Relaxed point defects in SnZnRb2Te4 (I-42m)

Each is one defect in a periodic cell, named by the atoms that it adds and removes. Nearby atoms may have rearranged, and its site needn't be the most stable one. Unless it was free, the lattice is the bulk crystal's, which may come from another functional.

One Te vacancy (Rb12Sn6Te23Zn6, charge +2), relaxed in r2SCAN+rVV10:
47
Lattice="4.3934 4.3934 10.7585 -4.3934 -4.3934 10.7585 8.7868 -8.7868 0" pbc="T T T"
Te 5.905 -5.859 1.815
Te 2.936 -2.875 1.805
Sn 4.417 -4.366 3.628
Zn -0.434 -0.433 3.853
Te 7.368 -7.242 5.239
Te 1.533 -1.419 5.247
Te 2.958 -5.822 5.466
Te 5.874 -2.912 5.463
Sn 8.908 -8.653 7.085
Rb 4.466 -8.708 7.152
Zn 4.418 -4.372 7.221
Rb 8.751 -4.352 7.197
Rb 0.082 -4.323 7.157
Rb 4.427 -0.05 7.184
Te 7.466 -10.098 8.942
Te 1.493 -7.31 9.05
Te 5.886 -5.858 8.968
Te 2.943 -2.894 8.97
Te 7.357 -1.422 9.069
Te 1.543 1.532 9.135
Sn 3.631 3.62 10.068
Rb -0.013 -4.415 10.743
Zn 0.035 -8.754 10.809
Rb 4.375 -8.799 10.763
Zn 8.792 -8.778 10.849
Sn 4.398 -4.393 10.79
Rb 8.692 -4.289 10.796
Rb 4.497 -0.106 10.808
Te 7.292 -7.318 12.5
Te 1.458 -1.502 12.495
Te 11.595 -5.962 12.589
Te 2.94 -5.837 12.637
Te 5.854 -2.939 12.635
Sn 0.024 0.023 14.318
Rb 4.429 -8.669 14.373
Rb 0.104 -4.359 14.382
Zn 4.404 -4.383 14.396
Rb 8.681 -4.36 14.359
Rb 4.434 -0.101 14.351
Te 1.547 1.536 16.083
Te 7.352 -10.212 16.17
Te 5.889 -5.837 16.156
Te 2.953 -2.884 16.154
Zn 8.859 -8.712 17.801
Sn 4.414 -4.368 17.975
Te 1.518 -1.479 19.549
Te 7.32 -7.272 19.566

One Te vacancy (Rb12Sn6Te23Zn6, charge -2), relaxed in r2SCAN+rVV10:
47
Lattice="4.3934 4.3934 10.7585 -4.3934 -4.3934 10.7585 8.7868 -8.7868 0" pbc="T T T"
Te 5.879 -5.835 1.62
Te 2.953 -2.92 1.629
Sn 4.418 -4.38 3.503
Zn -0.417 -0.416 3.99
Te 7.271 -7.195 5.235
Te 1.571 -1.531 5.273
Te 2.948 -5.836 5.364
Te 5.873 -2.919 5.367
Zn 4.403 -4.385 7.109
Rb 4.465 -8.85 7.167
Rb -0.095 -4.352 7.18
Rb 8.851 -4.447 7.18
Rb 4.359 0.075 7.184
Sn 8.55 -9 7.321
Te 5.886 -5.85 8.847
Te 2.931 -2.897 8.829
Te 1.484 -7.322 8.859
Te 7.321 -1.454 8.951
Te 1.401 1.381 9.106
Te -1.698 -1.718 9.588
Rb 4.329 -8.682 10.723
Rb 0.115 -4.47 10.726
Rb 8.886 -4.464 10.747
Sn 4.411 -4.363 10.681
Zn -0.058 -0.06 10.795
Rb 4.327 0.076 10.753
Sn 4.779 -12.729 10.969
Te 5.897 -2.908 12.519
Te 7.293 -7.278 12.588
Te 2.97 -5.823 12.571
Te 1.499 -1.506 12.597
Te 3.01 3.006 12.575
Rb 4.411 -8.857 14.288
Rb -0.09 -4.394 14.312
Zn 4.438 -4.351 14.284
Rb 8.865 -4.366 14.296
Rb 4.429 0.069 14.302
Sn 8.802 -8.767 14.383
Te 5.881 -5.863 15.986
Te 2.925 -2.913 15.994
Te 7.305 -10.253 16.188
Te 1.477 1.476 16.226
Sn 4.378 -4.419 17.824
Zn 8.778 -8.788 18.028
Te 7.324 -7.313 19.703
Te 1.433 -1.435 19.756
Zn 4.426 -4.366 21.403

One Te vacancy (Rb12Sn6Te23Zn6, charge +1, atomic moments summing to 0.6 μB), relaxed in r2SCAN+rVV10:
47
Lattice="4.3934 4.3934 10.7585 -4.3934 -4.3934 10.7585 8.7868 -8.7868 0" pbc="T T T"
Te 5.901 -5.849 1.771
Te 2.94 -2.884 1.778
Sn 4.42 -4.371 3.605
Zn 8.342 -9.227 3.986
Te 7.304 -7.257 5.314
Te 1.517 -1.482 5.32
Te 5.875 -2.909 5.447
Te 2.959 -5.823 5.454
Rb 4.441 -8.748 7.164
Sn 8.847 -8.715 7.169
Zn 4.418 -4.371 7.204
Rb 8.785 -4.355 7.184
Rb 0.045 -4.342 7.167
Rb 4.427 -0.013 7.172
Te 5.889 -5.853 8.947
Te 2.943 -2.894 8.946
Te 1.481 -7.317 9.015
Te 7.353 -1.431 9.036
Te 7.388 -10.171 9.058
Te 1.608 1.597 9.055
Sn 3.588 3.573 10.094
Rb -0.007 -4.406 10.741
Zn 0.027 -8.759 10.786
Rb 4.383 -8.79 10.751
Sn 4.404 -4.386 10.77
Rb 8.728 -4.306 10.786
Rb 4.471 -0.065 10.791
Zn 0.062 0.063 10.788
Te 7.312 -7.301 12.487
Te 1.471 -1.484 12.487
Te 2.943 -5.834 12.616
Te 5.868 -2.928 12.608
Te 11.656 -5.91 12.704
Sn 8.827 -8.744 14.313
Rb 4.433 -0.069 14.344
Rb 4.423 -8.722 14.362
Rb 0.059 -4.369 14.37
Zn 4.413 -4.374 14.37
Rb 8.715 -4.354 14.351
Te 5.888 -5.837 16.111
Te 2.953 -2.891 16.104
Te 1.537 1.53 16.124
Te 7.362 -10.196 16.159
Zn 0.08 0.074 17.842
Sn 4.405 -4.375 17.937
Te 7.35 -7.247 19.594
Te 1.542 -1.467 19.579

One Te vacancy (Rb12Sn6Te23Zn6, charge -1, atomic moments summing to 0.6 μB), relaxed in r2SCAN+rVV10:
47
Lattice="4.3934 4.3934 10.7585 -4.3934 -4.3934 10.7585 8.7868 -8.7868 0" pbc="T T T"
Te 5.889 -5.841 1.657
Te 2.949 -2.903 1.666
Sn 4.413 -4.383 3.514
Zn -0.47 -0.47 3.998
Te 7.26 -7.273 5.343
Te 2.939 -5.841 5.362
Te 5.87 -2.929 5.377
Te 1.504 -1.539 5.356
Zn 4.394 -4.395 7.113
Rb 4.38 -8.854 7.153
Rb -0.081 -4.43 7.166
Rb 8.842 -4.394 7.19
Rb 4.399 0.062 7.19
Sn 8.698 -8.869 7.319
Te 2.936 -2.901 8.846
Te 1.464 -7.321 8.903
Te 5.878 -5.857 8.852
Te 7.329 -1.453 8.967
Te 1.464 1.447 9.12
Te -1.591 -1.592 9.287
Rb 4.356 -8.715 10.712
Rb 0.071 -4.44 10.714
Sn 4.411 -4.373 10.686
Rb 8.847 -4.436 10.748
Zn -0.024 -0.026 10.799
Rb 4.356 0.054 10.757
Sn 4.826 -12.719 10.939
Te 5.889 -2.918 12.527
Te 3.064 3.062 12.517
Te 7.281 -7.319 12.56
Te 2.95 -5.83 12.552
Te 1.459 -1.51 12.566
Rb 4.383 -8.87 14.316
Rb -0.098 -4.413 14.331
Zn 4.42 -4.367 14.278
Rb 8.838 -4.39 14.291
Rb 4.397 0.045 14.29
Sn 8.783 -8.785 14.385
Te 5.86 -5.866 15.994
Te 2.923 -2.925 15.999
Te 7.305 -10.262 16.196
Te 10.247 -7.322 16.211
Sn 4.38 -4.411 17.842
Zn 8.776 -8.794 18.031
Te 7.351 -7.312 19.721
Te 1.449 -1.432 19.746
Zn 4.416 -4.371 21.434

One Zn vacancy (Rb12Sn6Te24Zn5, charge -2), relaxed in r2SCAN+rVV10:
47
Lattice="4.3934 4.3934 10.7585 -4.3934 -4.3934 10.7585 8.7868 -8.7868 0" pbc="T T T"
Sn -0.002 -0.005 0.14
Te 5.855 -5.864 1.63
Te 2.927 -2.928 1.629
Sn 4.388 -4.4 3.487
Te 5.862 -2.95 5.335
Te 2.932 -5.841 5.358
Te 7.178 -7.161 5.638
Te 1.608 -1.631 5.641
Zn 4.4 -4.384 7.118
Sn 0 0 7.141
Rb 4.364 -8.835 7.185
Rb -0.061 -4.429 7.189
Rb 8.834 -4.351 7.191
Rb 4.431 0.039 7.182
Te 5.857 -5.865 8.834
Te 2.918 -2.927 8.833
Te 1.47 -7.332 8.918
Te 7.327 -1.456 8.939
Te 1.466 1.456 9.046
Te 7.333 -10.232 9.063
Rb 4.437 -8.716 10.743
Rb 0.063 -4.355 10.74
Sn 4.389 -4.395 10.733
Rb 8.729 -4.439 10.745
Rb 4.343 -0.069 10.746
Zn 0.013 0.011 10.782
Te 11.569 -5.994 12.372
Te -2.782 -2.793 12.359
Te 7.318 -7.307 12.598
Te 2.913 -5.859 12.625
Te 5.872 -2.93 12.613
Te 1.465 -1.483 12.603
Rb 4.373 -9.011 14.344
Zn 4.395 -4.391 14.295
Rb 9.014 -4.364 14.349
Rb 4.417 0.216 14.345
Rb -0.239 -4.423 14.352
Sn -0.009 -0.007 14.426
Te 5.873 -5.879 16.017
Te 2.908 -2.912 16.016
Te -1.458 -1.461 16.286
Te 1.461 1.444 16.267
Sn 4.39 -4.398 17.833
Zn 0.003 0.001 18.044
Te 7.322 -7.312 19.761
Te 1.459 -1.484 19.759
Zn 4.403 -4.386 21.424

One Zn vacancy (Rb12Sn6Te24Zn5, charge -1, atomic moments summing to 0.6 μB), loosely relaxed in r2SCAN+rVV10:
47
Lattice="4.3934 4.3934 10.7585 -4.3934 -4.3934 10.7585 8.7868 -8.7868 0" pbc="T T T"
Sn -0.001 -0.004 0.164
Te 5.867 -5.875 1.613
Te 2.915 -2.917 1.611
Sn 4.388 -4.399 3.438
Te 2.926 -5.852 5.294
Te 5.865 -2.936 5.275
Te 7.173 -7.148 5.79
Te 1.619 -1.64 5.789
Zn 4.401 -4.388 7
Rb 4.299 -8.888 7.184
Rb -0.118 -4.503 7.191
Rb 8.892 -4.282 7.188
Rb 4.492 0.1 7.18
Sn 0 -0.003 7.324
Te 5.877 -5.888 8.644
Te 2.908 -2.909 8.647
Te 1.459 -7.334 8.911
Te 7.325 -1.455 8.927
Te 7.311 -10.254 9.17
Te 1.483 1.477 9.155
Rb 4.44 -8.681 10.734
Rb 0.092 -4.359 10.732
Sn 4.389 -4.401 10.656
Rb 8.7 -4.437 10.735
Rb 4.342 -0.105 10.735
Zn 8.795 -8.777 10.859
Te 11.575 -5.99 12.411
Te -2.785 -2.794 12.392
Te 5.856 -2.947 12.543
Te 7.316 -7.297 12.634
Te 2.935 -5.844 12.563
Te 1.466 -1.49 12.635
Rb 4.368 -8.992 14.347
Zn 4.4 -4.387 14.257
Rb 4.42 0.194 14.348
Rb -0.228 -4.428 14.354
Rb 9.001 -4.357 14.35
Sn -0.009 -0.007 14.454
Te 5.866 -5.868 15.977
Te 2.919 -2.92 15.978
Te -1.456 -1.459 16.307
Te 1.461 1.445 16.287
Sn 4.389 -4.398 17.813
Zn 0.004 0.005 18.078
Te 7.328 -7.311 19.798
Te 1.455 -1.482 19.793
Zn 4.395 -4.392 21.409

One Sn vacancy (Rb12Sn5Te24Zn6, charge -4), relaxed in r2SCAN+rVV10:
47
Lattice="4.3934 4.3934 10.7585 -4.3934 -4.3934 10.7585 8.7868 -8.7868 0" pbc="T T T"
Zn 0 -0.005 0.137
Te 5.863 -5.865 1.689
Te 2.918 -2.924 1.686
Sn 4.39 -4.394 3.539
Te 2.925 -5.842 5.413
Te 5.865 -2.944 5.4
Te 7.164 -7.151 5.76
Te 1.612 -1.645 5.764
Zn 4.398 -4.392 7.169
Rb 4.354 -8.875 7.262
Sn 8.774 -8.796 7.313
Rb -0.107 -4.431 7.273
Rb 8.893 -4.338 7.27
Rb 4.453 0.095 7.26
Te 5.861 -5.866 8.892
Te 2.913 -2.923 8.884
Te 1.464 -7.324 8.982
Te 7.319 -1.454 9.006
Te 1.479 1.475 9.238
Te 7.298 -10.264 9.274
Rb 4.421 -8.745 10.816
Rb 0.024 -4.366 10.813
Sn 4.388 -4.388 10.789
Rb 8.783 -4.418 10.82
Rb 4.357 -0.014 10.82
Zn 0.009 0.009 10.91
Te -2.833 -2.833 12.294
Te 2.853 2.855 12.339
Te 7.31 -7.289 12.72
Te 2.906 -5.857 12.672
Te 5.884 -2.918 12.656
Te 1.475 -1.491 12.723
Zn 4.399 -4.387 14.336
Rb 4.433 -9.121 14.391
Rb -0.355 -4.355 14.387
Rb 9.143 -4.41 14.392
Rb 4.367 0.344 14.392
Sn 8.782 -8.787 14.542
Te 5.862 -5.864 16.039
Te 2.926 -2.918 16.04
Te 7.339 -10.231 16.397
Te 1.456 1.449 16.379
Sn 4.388 -4.398 17.889
Zn 0.014 0.015 18.309
Te 1.492 -1.517 19.849
Te 7.294 -7.269 19.851
Zn 4.398 -4.386 21.491

One Sn vacancy (Rb12Sn5Te24Zn6, charge -3, atomic moments summing to 0.6 μB), relaxed in r2SCAN+rVV10:
47
Lattice="4.3934 4.3934 10.7585 -4.3934 -4.3934 10.7585 8.7868 -8.7868 0" pbc="T T T"
Zn 8.787 -8.784 0.004
Te 5.863 -5.861 1.686
Te 2.918 -2.927 1.684
Sn 4.39 -4.394 3.54
Te 2.926 -5.841 5.407
Te 5.859 -2.942 5.396
Te 7.219 -7.174 5.753
Te 1.577 -1.605 5.756
Zn 4.395 -4.391 7.168
Rb 4.358 -8.871 7.265
Rb -0.097 -4.429 7.265
Rb 8.882 -4.342 7.267
Rb 4.442 0.092 7.262
Sn -0.002 -0.001 7.377
Te 5.861 -5.867 8.893
Te 2.915 -2.927 8.891
Te 1.47 -7.326 8.973
Te 7.322 -1.449 8.989
Te 7.282 -10.279 9.45
Te 1.51 1.499 9.438
Rb 4.363 -8.673 10.808
Rb 0.094 -4.425 10.802
Sn 4.391 -4.392 10.788
Rb 8.7 -4.346 10.809
Rb 4.425 -0.101 10.811
Zn 0.006 0.007 11.021
Te 5.97 -11.594 12.159
Te 2.817 2.815 12.16
Te 2.914 -5.851 12.679
Te 5.876 -2.93 12.668
Te 7.3 -7.277 12.766
Te 1.487 -1.504 12.771
Rb 4.415 -9.088 14.389
Rb -0.332 -4.371 14.387
Zn 4.399 -4.389 14.35
Rb 9.12 -4.404 14.382
Rb 4.378 0.316 14.386
Sn 8.781 -8.787 14.564
Te 5.87 -5.865 16.045
Te 2.921 -2.915 16.043
Te 7.315 -10.247 16.377
Te 1.47 1.458 16.366
Sn 4.391 -4.392 17.879
Zn 0.002 0.002 18.272
Te 7.299 -7.265 19.822
Te 1.488 -1.518 19.824
Zn 4.402 -4.384 21.476

One interstitial Te atom (Rb12Sn6Te25Zn6, charge -2), relaxed in r2SCAN+rVV10:
49
Lattice="4.3934 4.3934 10.7585 -4.3934 -4.3934 10.7585 8.7868 -8.7868 0" pbc="T T T"
Sn 0.694 -0.712 0.482
Te 5.682 -5.79 1.677
Te 2.778 -2.763 1.876
Zn 8.657 -8.718 3.619
Sn 4.34 -4.352 3.68
Te 1.441 -1.433 5.339
Te 7.177 -7.281 5.419
Te 2.848 -5.846 5.536
Te 5.819 -2.873 5.552
Rb -0.022 -4.274 7.119
Rb 4.327 -0.014 7.138
Rb 4.2 -8.925 7.235
Sn 8.817 -8.7 7.165
Zn 4.323 -4.363 7.203
Rb 8.687 -4.408 7.157
Te 5.759 -5.909 8.926
Te 2.855 -2.854 8.946
Te 7.312 -10.152 8.962
Te 10.278 -7.212 9.021
Te 1.382 -7.123 9.035
Te 7.226 -1.289 9.06
Zn 8.766 -8.716 10.716
Sn 4.319 -4.381 10.729
Rb -0.15 -4.298 10.744
Rb 4.289 -8.895 10.777
Zn -0.113 -8.545 10.809
Rb 4.346 0.096 10.76
Rb 8.638 -4.567 10.884
Te 1.438 -1.465 12.425
Te 7.189 -7.371 12.5
Te 2.836 -5.849 12.533
Te 5.801 -2.887 12.518
Te 11.537 -5.846 12.767
Te 5.813 -11.591 12.865
Sn 8.727 -8.826 14.288
Zn 4.331 -4.366 14.28
Rb 4.358 0.004 14.333
Rb 4.237 -8.75 14.37
Rb -0.01 -4.367 14.354
Rb 8.69 -4.314 14.392
Te 2.884 -2.874 15.941
Te 5.729 -5.807 16.038
Te 10.194 -7.343 16.093
Te 7.275 -10.242 16.187
Zn 0.366 -0.424 17.72
Sn 4.311 -4.238 17.922
Te 1.833 -1.845 19.316
Te 8.523 -7.793 19.852
Te 6.06 -6.641 19.928

One interstitial Te atom (Rb12Sn6Te25Zn6, charge -1, atomic moments summing to 0.6 μB), loosely relaxed in r2SCAN+rVV10:
49
Lattice="4.3934 4.3934 10.7585 -4.3934 -4.3934 10.7585 8.7868 -8.7868 0" pbc="T T T"
Sn 0.557 -0.586 0.366
Te 5.684 -5.797 1.663
Te 2.821 -2.807 1.848
Zn 8.685 -8.75 3.625
Sn 4.356 -4.369 3.658
Te 1.443 -1.433 5.346
Te 7.21 -7.303 5.399
Te 2.855 -5.832 5.495
Te 5.808 -2.886 5.513
Rb 8.644 -4.429 7.128
Rb -0.024 -4.277 7.134
Rb 4.321 -0.008 7.14
Rb 4.228 -8.87 7.214
Sn 8.823 -8.704 7.179
Zn 4.32 -4.367 7.198
Te 5.756 -5.891 8.923
Te 2.857 -2.859 8.935
Te 7.346 -10.122 9.009
Te 1.385 -7.175 8.999
Te 10.265 -7.205 9.026
Te 7.215 -1.342 9.028
Sn 4.318 -4.37 10.734
Rb 4.28 -8.838 10.767
Zn 8.779 -8.694 10.77
Zn -0.123 -8.583 10.773
Rb -0.094 -4.301 10.761
Rb 4.327 0.064 10.778
Rb 8.574 -4.583 10.887
Te 5.806 -2.906 12.541
Te 1.439 -1.453 12.48
Te 7.189 -7.363 12.555
Te 2.859 -5.845 12.552
Te 11.575 -5.856 12.725
Te 5.841 -11.657 12.812
Sn 8.729 -8.819 14.328
Zn 4.335 -4.368 14.29
Rb 4.354 0.021 14.34
Rb 4.236 -8.772 14.353
Rb -0.027 -4.356 14.361
Rb 8.692 -4.317 14.382
Te 5.746 -5.82 16.036
Te 2.883 -2.879 15.995
Te 10.224 -7.345 16.113
Te 7.29 -10.246 16.22
Zn 0.361 -0.399 17.759
Sn 4.33 -4.3 17.91
Te 1.791 -1.817 19.432
Te 8.522 -7.633 19.788
Te 6.008 -6.685 19.928

One interstitial Rb atom (Rb13Sn6Te24Zn6, charge +1), relaxed in r2SCAN+rVV10:
49
Lattice="4.3934 4.3934 10.7585 -4.3934 -4.3934 10.7585 8.7868 -8.7868 0" pbc="T T T"
Te 5.929 -6.162 1.748
Te 3.135 -3.114 1.832
Te 0.052 -1.509 1.909
Sn 4.551 -4.585 3.639
Zn 0.436 0.351 3.695
Te 7.301 -7.385 5.217
Te 2.935 -5.835 5.528
Te 5.863 -2.96 5.462
Te 1.561 -1.414 5.487
Rb -0.004 -4.301 7.129
Rb 4.334 -8.827 7.183
Sn 8.714 -8.762 7.178
Rb 8.685 -4.425 7.164
Zn 4.369 -4.327 7.222
Rb 4.393 0.07 7.204
Te 2.862 -2.864 8.926
Te 7.217 -10.252 8.957
Te 1.428 -7.328 8.996
Te 5.746 -5.9 8.953
Te 7.278 -1.394 8.965
Te 10.115 -7.275 9.063
Rb 8.392 -4.18 10.614
Sn -4.067 -4.147 10.63
Rb 4.217 -8.775 10.737
Zn 8.53 -8.815 10.734
Rb -0.005 -4.423 10.743
Rb 4.465 -0.025 10.685
Sn 4.231 -4.429 10.752
Zn 8.885 -0.122 10.762
Te 6.075 -11.35 12.511
Te 6.986 -7.318 12.5
Rb 10.158 -6.355 12.456
Te 1.378 -1.32 12.492
Te 2.796 -5.885 12.614
Te 5.673 -2.941 12.585
Sn 8.507 -8.833 14.344
Rb -0.022 -4.407 14.348
Zn 4.262 -4.438 14.349
Rb 4.266 -8.789 14.351
Rb 4.443 -0.124 14.429
Rb 8.4 -4.232 14.474
Te 10.09 -7.287 16.032
Te 5.744 -5.901 16.098
Te 2.857 -2.887 16.084
Te 7.186 -10.277 16.248
Zn 8.702 -8.725 17.878
Sn 4.35 -4.342 17.898
Te 1.542 -1.341 19.483
Te 7.235 -7.351 19.73

One interstitial Zn atom (Rb12Sn6Te24Zn7, charge +2), relaxed in r2SCAN+rVV10:
49
Lattice="4.3934 4.3934 10.7585 -4.3934 -4.3934 10.7585 8.7868 -8.7868 0" pbc="T T T"
Sn 8.746 -8.783 0.127
Te 6.003 -6.024 1.849
Te 2.799 -2.805 1.853
Sn 4.397 -4.43 3.476
Zn 0.016 -0.039 3.651
Te 2.935 -5.879 5.339
Te 5.861 -2.974 5.327
Te 7.33 -7.352 5.368
Te 1.485 -1.516 5.367
Zn 4.409 -4.434 7.082
Rb 4.433 -8.816 7.162
Rb 0.042 -4.427 7.176
Rb 8.777 -4.447 7.166
Rb 4.395 -0.073 7.169
Sn 0.009 -0.044 7.192
Te 5.855 -5.905 8.854
Te 2.949 -2.968 8.851
Te -1.452 -1.497 9.038
Te 1.479 1.407 9.029
Te 1.411 -7.436 9.058
Te 7.39 -1.438 9.077
Sn 4.401 -4.436 10.7
Rb 4.551 -8.771 10.796
Rb 8.742 -4.592 10.792
Rb 0.073 -4.289 10.799
Zn 0.019 -0.05 10.786
Rb 4.249 -0.082 10.803
Te 7.325 -7.349 12.563
Te 2.943 -5.89 12.562
Te 5.864 -2.976 12.552
Te 1.488 -1.518 12.578
Te -2.912 -2.954 12.654
Te 2.922 2.886 12.666
Zn 4.416 -4.441 14.287
Rb 4.416 -8.823 14.361
Rb 0.016 -4.426 14.37
Rb 8.775 -4.442 14.374
Rb 4.397 -0.056 14.361
Sn 0.001 -0.039 14.364
Te 5.905 -5.932 16.06
Te 2.924 -2.927 16.059
Te -1.46 -1.524 16.216
Te 1.504 1.422 16.197
Sn 4.398 -4.444 17.774
Zn 0.215 -0.235 17.758
Te 7.307 -7.334 19.704
Te 1.466 -1.512 19.775
Zn 5.544 -5.591 20.864
Zn 3.376 -3.386 20.937

One interstitial Zn atom (Rb12Sn6Te24Zn7, charge +1, atomic moments summing to 0.6 μB), relaxed in r2SCAN+rVV10:
49
Lattice="4.3934 4.3934 10.7585 -4.3934 -4.3934 10.7585 8.7868 -8.7868 0" pbc="T T T"
Sn -0.018 -0.022 0.125
Te 6.023 -6.044 1.846
Te 2.794 -2.8 1.852
Sn 4.405 -4.432 3.444
Zn 0.021 -0.045 3.652
Te 2.955 -5.879 5.319
Te 5.861 -2.978 5.309
Te 7.335 -7.344 5.369
Te 1.49 -1.527 5.375
Zn 4.411 -4.429 7.077
Rb 4.377 -8.809 7.159
Rb 0.036 -4.483 7.169
Rb 8.769 -4.394 7.164
Rb 4.455 -0.078 7.167
Sn 0.008 -0.048 7.183
Te 5.856 -5.894 8.856
Te 2.951 -2.975 8.854
Te -1.455 -1.507 9.016
Te 1.484 1.422 8.996
Te 1.459 -7.417 9.167
Te 7.346 -1.492 9.221
Sn 4.4 -4.437 10.73
Rb 4.538 -8.764 10.797
Rb 8.748 -4.582 10.792
Rb 0.074 -4.31 10.792
Rb 4.268 -0.095 10.8
Zn 0.024 -0.043 10.761
Te 7.348 -7.366 12.526
Te 1.474 -1.51 12.527
Te 2.948 -5.877 12.604
Te 5.868 -2.987 12.583
Te -2.909 -2.961 12.66
Te 2.922 2.885 12.677
Zn 4.42 -4.427 14.34
Rb 4.426 -8.813 14.359
Rb 0.019 -4.414 14.367
Rb 8.784 -4.447 14.364
Sn 0.007 -0.05 14.361
Rb 4.398 -0.065 14.352
Te 5.948 -5.97 15.978
Te 2.871 -2.885 15.966
Te -1.466 -1.509 16.225
Te 1.486 1.419 16.208
Sn 4.378 -4.454 17.749
Zn 0.111 -0.139 17.828
Te 7.318 -7.343 19.712
Te 1.481 -1.517 19.758
Zn 5.5 -5.544 20.858
Zn 3.398 -3.422 20.93

One interstitial Sn atom (Rb12Sn7Te24Zn6, charge +4), relaxed in r2SCAN+rVV10:
49
Lattice="4.3934 4.3934 10.7585 -4.3934 -4.3934 10.7585 8.7868 -8.7868 0" pbc="T T T"
Sn 8.733 -8.787 0.15
Te 2.801 -2.808 1.89
Te 6.06 -6.097 2.145
Sn 4.336 -4.359 3.624
Zn 0 -0.031 3.614
Te 7.293 -7.32 5.284
Te 1.463 -1.491 5.311
Te 2.92 -5.887 5.417
Te 5.877 -2.937 5.397
Rb 4.484 -8.831 7.139
Rb 8.756 -4.514 7.148
Zn 4.419 -4.427 7.14
Sn -0.01 -0.04 7.146
Rb 0.079 -4.32 7.169
Rb 4.294 -0.099 7.156
Te 5.852 -5.918 8.876
Te 2.953 -2.967 8.888
Te -1.462 -1.486 9.007
Te 1.452 1.416 8.985
Te 1.404 -7.39 9.104
Te 7.331 -1.424 9.144
Sn 4.404 -4.446 10.716
Rb 4.625 -8.749 10.799
Rb 8.723 -4.681 10.789
Rb 0.045 -4.247 10.803
Zn 0.025 -0.054 10.752
Rb 4.202 -0.058 10.816
Te 7.312 -7.346 12.539
Te 1.489 -1.53 12.542
Te 2.922 -5.888 12.57
Te 5.872 -2.971 12.556
Te -2.927 -2.929 12.631
Te 2.889 2.885 12.657
Zn 4.426 -4.462 14.262
Rb 4.425 -0.08 14.336
Sn 0.002 -0.035 14.298
Rb 4.488 -8.745 14.394
Rb 8.685 -4.513 14.401
Rb 0.021 -4.414 14.357
Te 5.84 -5.889 16.117
Te 2.849 -2.851 16.095
Te 1.535 1.418 16.126
Te -1.431 -1.509 16.183
Zn 0.764 -0.745 17.353
Sn 4.324 -4.387 17.779
Te 7.277 -7.34 19.639
Te 1.478 -1.526 19.78
Zn 3.241 -3.241 20.917
Sn 5.57 -5.613 21.01

One interstitial Sn atom (Rb12Sn7Te24Zn6, charge +2), relaxed in r2SCAN+rVV10:
49
Lattice="4.3934 4.3934 10.7585 -4.3934 -4.3934 10.7585 8.7868 -8.7868 0" pbc="T T T"
Zn 4.091 -4.04 0.331
Te 5.643 -5.677 1.999
Te 2.682 -2.696 1.984
Zn 8.737 -8.764 3.527
Sn 4.174 -4.179 3.881
Te 7.29 -7.296 5.284
Te 1.423 -1.441 5.264
Te 2.824 -5.847 5.598
Te 5.825 -2.833 5.61
Rb 4.487 -8.783 7.116
Sn 8.753 -8.785 7.124
Rb 8.788 -4.52 7.136
Rb 0.003 -4.278 7.173
Rb 4.259 -0.013 7.174
Zn 4.341 -4.365 7.28
Te 5.816 -5.877 8.938
Te 7.316 -10.246 8.99
Te 10.227 -7.344 8.977
Te 2.879 -2.893 9.008
Te 1.41 -7.486 9.092
Te 7.346 -1.539 9.059
Zn -0.001 -0.018 10.723
Rb 4.545 -8.752 10.802
Rb 8.666 -4.658 10.805
Rb -0.02 -4.385 10.768
Sn 4.357 -4.411 10.785
Rb 4.364 0.005 10.77
Te 1.498 -1.533 12.413
Te 5.801 -11.717 12.512
Te 7.305 -7.364 12.532
Te 11.681 -5.82 12.509
Te 2.906 -5.884 12.622
Te 5.863 -2.955 12.591
Sn 0.048 -0.076 14.244
Rb 0.042 -4.362 14.337
Zn 4.389 -4.403 14.324
Rb 4.355 -0.092 14.325
Rb 4.357 -8.784 14.371
Rb 8.742 -4.385 14.36
Te 1.546 1.42 16.022
Te 5.851 -5.881 16.106
Te 2.883 -2.889 16.084
Te -1.425 -1.541 16.068
Zn 0.444 -0.429 17.592
Sn 4.296 -4.418 17.83
Te 7.689 -7.627 19.192
Te 1.627 -1.635 19.657
Sn 5.841 -6 20.633
Sn 0.079 -0.101 21.43

One interstitial Sn atom (Rb12Sn7Te24Zn6, charge +3, atomic moments summing to 0.6 μB), loosely relaxed in r2SCAN+rVV10:
49
Lattice="4.3934 4.3934 10.7585 -4.3934 -4.3934 10.7585 8.7868 -8.7868 0" pbc="T T T"
Zn 3.954 -3.992 0.163
Te 5.751 -5.79 1.9
Te 2.674 -2.72 1.917
Zn 8.772 -8.771 3.59
Sn 4.18 -4.213 3.747
Te 7.29 -7.315 5.306
Te 1.425 -1.477 5.316
Te 2.866 -5.874 5.479
Te 5.853 -2.909 5.474
Rb 4.475 -8.809 7.135
Rb 8.758 -4.498 7.135
Sn 8.755 -8.789 7.155
Zn 4.381 -4.413 7.203
Rb 0.005 -4.314 7.173
Rb 4.291 -0.045 7.164
Te 5.842 -5.885 8.904
Te 2.915 -2.947 8.928
Te -1.465 -1.465 9.017
Te 1.453 1.436 8.994
Te 1.431 -7.395 9.066
Te 7.367 -1.485 9.067
Rb 4.589 -8.724 10.796
Rb 8.709 -4.629 10.793
Sn 4.383 -4.422 10.753
Rb 0.012 -4.332 10.773
Zn 0.005 -0.007 10.758
Rb 4.295 -0.039 10.781
Sn 4.458 4.276 10.804
Te 1.478 -1.513 12.501
Te 5.823 -11.708 12.563
Te 7.307 -7.323 12.554
Te 2.922 -5.884 12.604
Te 11.685 -5.858 12.605
Te 5.87 -2.957 12.578
Rb 0 -4.354 14.343
Zn 4.394 -4.409 14.299
Sn 0.002 -0.039 14.295
Rb 4.344 -0.045 14.334
Rb 4.389 -8.78 14.362
Rb 8.746 -4.407 14.368
Te 2.848 -2.877 16.047
Te 5.842 -5.876 16.126
Te -1.454 -1.534 16.131
Te 1.507 1.418 16.119
Zn 0.457 -0.486 17.605
Sn 4.304 -4.345 17.783
Te 7.591 -7.644 19.36
Te 1.563 -1.614 19.719
Sn 5.82 -5.847 20.605
